Relaxed point defects in Al4AsSb3 (P63mc)

Each is one defect in a periodic cell, named by the atoms that it adds and removes. Nearby atoms may have rearranged, and its site needn't be the most stable one. Unless it was free, the lattice is the bulk crystal's, which may come from another functional.

One Al vacancy (Al31As8Sb24, net moment 1.5 μB), relaxed in r2SCAN+rVV10:
63
Lattice="-4.2544 7.3688 -7.0063 4.2544 -7.3688 -7.0063 -12.7631 -7.3688 -14.0126" pbc="T T T"
Sb -10.639 -6.115 -25.389
Al -10.518 -8.646 -24.551
Al -12.758 -4.687 -24.569
Sb -10.342 -8.74 -21.883
Sb -12.736 -4.926 -21.899
As -8.51 -4.914 -21.889
Al -10.492 -6.157 -21.055
Al -12.761 -2.455 -20.893
As -8.514 -9.828 -18.588
Sb -10.615 -6.156 -18.382
Sb -6.408 -6.165 -18.389
As -12.767 -2.458 -18.433
Sb -8.518 -2.486 -18.377
As -4.249 -2.457 -18.376
Al -10.438 -8.705 -17.562
Al -6.585 -8.714 -17.563
Al -4.264 -4.81 -17.56
Al -6.29 -1.286 -17.55
Al -12.747 -4.785 -17.545
Al -10.759 -1.299 -17.533
Al -8.51 -4.93 -17.369
Sb -10.634 -8.567 -14.893
Sb -6.392 -8.603 -14.895
As -8.511 -4.913 -14.883
Sb -4.247 -4.865 -14.886
Sb -12.74 -4.587 -14.876
Sb -10.97 -1.421 -14.87
Sb -6.438 -1.25 -14.88
Sb -2.145 -1.178 -14.881
Al -2.021 -6.08 -14.052
Al -4.25 -9.94 -14.04
Al -6.479 -6.079 -14.04
Al -10.578 -6.008 -14.049
Al -8.645 -2.577 -14.05
Al -10.809 1.171 -14.05
Al -6.293 1.28 -14.045
Al -4.279 -2.421 -13.854
Sb -6.412 -6.134 -11.371
Sb -2.099 -6.125 -11.383
Sb -8.543 -2.467 -11.382
As -4.252 -2.451 -11.37
Sb 0.011 -2.477 -11.376
Sb -6.35 1.247 -11.377
Sb -2.117 1.263 -11.381
Al -6.297 -1.288 -10.554
Al -2.213 -1.268 -10.551
Al -4.258 -4.804 -10.544
Al -8.525 -4.905 -10.363
Al 0.007 -4.909 -10.35
Al -4.234 2.468 -10.368
Sb -4.302 -4.95 -7.874
As 0.002 -4.911 -7.871
Sb -2.093 -1.268 -7.875
Sb -6.337 -1.246 -7.88
As -4.246 2.461 -7.88
Al 2.09 -5.979 -7.043
Al 0.122 -2.57 -7.043
Al -2.217 1.278 -7.043
Al -4.256 4.81 -7.043
Al -4.236 -2.495 -6.848
Sb 0.035 -2.464 -4.375
Sb -2.14 1.248 -4.37
Al -2.204 -1.283 -3.545
